Relaxed surfaces of Ca3Si3Ag (C2/m)

Miller indices refer to the conventional cell with roughly a = 10.7 Å, b = 4.5 Å, c = 14.2 Å, beta = 110.9°. A slab's termination, or an adsorbate's site, needn't be the most stable one. Unless it was free, the lattice is the bulk crystal's, which may come from another functional.

A (20-1) slab (4 Ag, 12 Ca and 12 Si atoms), relaxed in RPBE:
28
Lattice="4.5249 0 0 2.2625 13.4898 0 0 0 23.9135" pbc="T T F"
Ca 2.262 8.46 7.644
Ca 2.262 12.566 7.733
Ca 4.525 3.098 7.867
Ag 4.525 6.295 8.328
Si 4.525 10.574 8.326
Si 2.262 1.044 8.516
Si 2.262 5.041 8.662
Si 4.525 8.519 9.665
Si 4.525 12.488 9.912
Si 2.262 3 10.026
Ag 2.262 7.241 10.607
Ca 2.262 10.454 10.628
Ca 4.525 0.97 10.766
Ca 4.525 4.991 11.095
Ca 4.525 8.31 12.818
Ca 4.525 12.331 13.147
Ca 2.262 2.847 13.285
Ag 2.262 6.06 13.307
Si 2.262 10.301 13.887
Si 4.525 0.813 14.002
Si 4.525 4.782 14.249
Si 2.262 8.26 15.251
Si 2.262 12.257 15.397
Si 4.525 2.727 15.587
Ag 4.525 7.006 15.586
Ca 4.525 10.202 16.047
Ca 2.262 0.735 16.181
Ca 2.262 4.84 16.269

A (20-1) slab with N added as an adsorbate (8 Ag, 24 Ca, 1 N and 24 Si atoms), relaxed in RPBE with the first 30 atoms held:
57
Lattice="9.0498 0 0 2.2625 13.4898 0 0 0 23.9135" pbc="T T F"
Ca 2.262 8.46 6.394
Ca 6.787 8.46 6.394
Ca 2.262 12.566 6.483
Ca 6.787 12.566 6.483
Ca 4.525 3.098 6.617
Ca 9.05 3.098 6.617
Ag 4.525 6.295 7.078
Ag 9.05 6.295 7.078
Si 4.525 10.574 7.076
Si 9.05 10.574 7.076
Si 2.262 1.044 7.266
Si 6.787 1.044 7.266
Si 2.262 5.041 7.412
Si 6.787 5.041 7.412
Si 4.525 8.519 8.415
Si 9.05 8.519 8.415
Si 4.525 12.488 8.662
Si 9.05 12.488 8.662
Si 2.262 3 8.776
Si 6.787 3 8.776
Ag 2.262 7.241 9.357
Ag 6.787 7.241 9.357
Ca 2.262 10.454 9.378
Ca 6.787 10.454 9.378
Ca 4.525 0.97 9.516
Ca 9.05 0.97 9.516
Ca 4.525 4.991 9.845
Ca 9.05 4.991 9.845
Ca 4.525 8.31 11.568
Ca 9.05 8.31 11.568
Ca 4.503 12.335 11.886
Ca 9.05 12.353 11.914
Ca 2.244 2.852 12.046
Ca 6.792 2.855 12.033
Ag 2.268 6.079 12.046
Ag 6.786 6.089 12.126
Si 6.781 10.336 12.611
Si 4.512 0.822 12.738
Si 9.043 0.779 12.696
Si 2.259 10.294 12.658
Si 9.059 4.83 12.922
Si 4.541 4.773 13.003
Si 2.276 8.241 14.002
Si 6.788 8.309 13.96
Si 2.265 12.257 14.147
Si 6.782 12.276 14.122
Si 9.152 2.776 14.244
Si 4.427 2.723 14.299
Ag 4.578 6.991 14.318
Ag 9.017 7.019 14.324
Ca 4.527 10.205 14.793
Ca 9.038 10.213 14.799
Ca 2.257 0.707 14.922
Ca 2.277 4.923 14.987
Ca 6.816 0.823 15.062
Ca 6.859 4.632 15.177
N 7.982 2.7 15.496
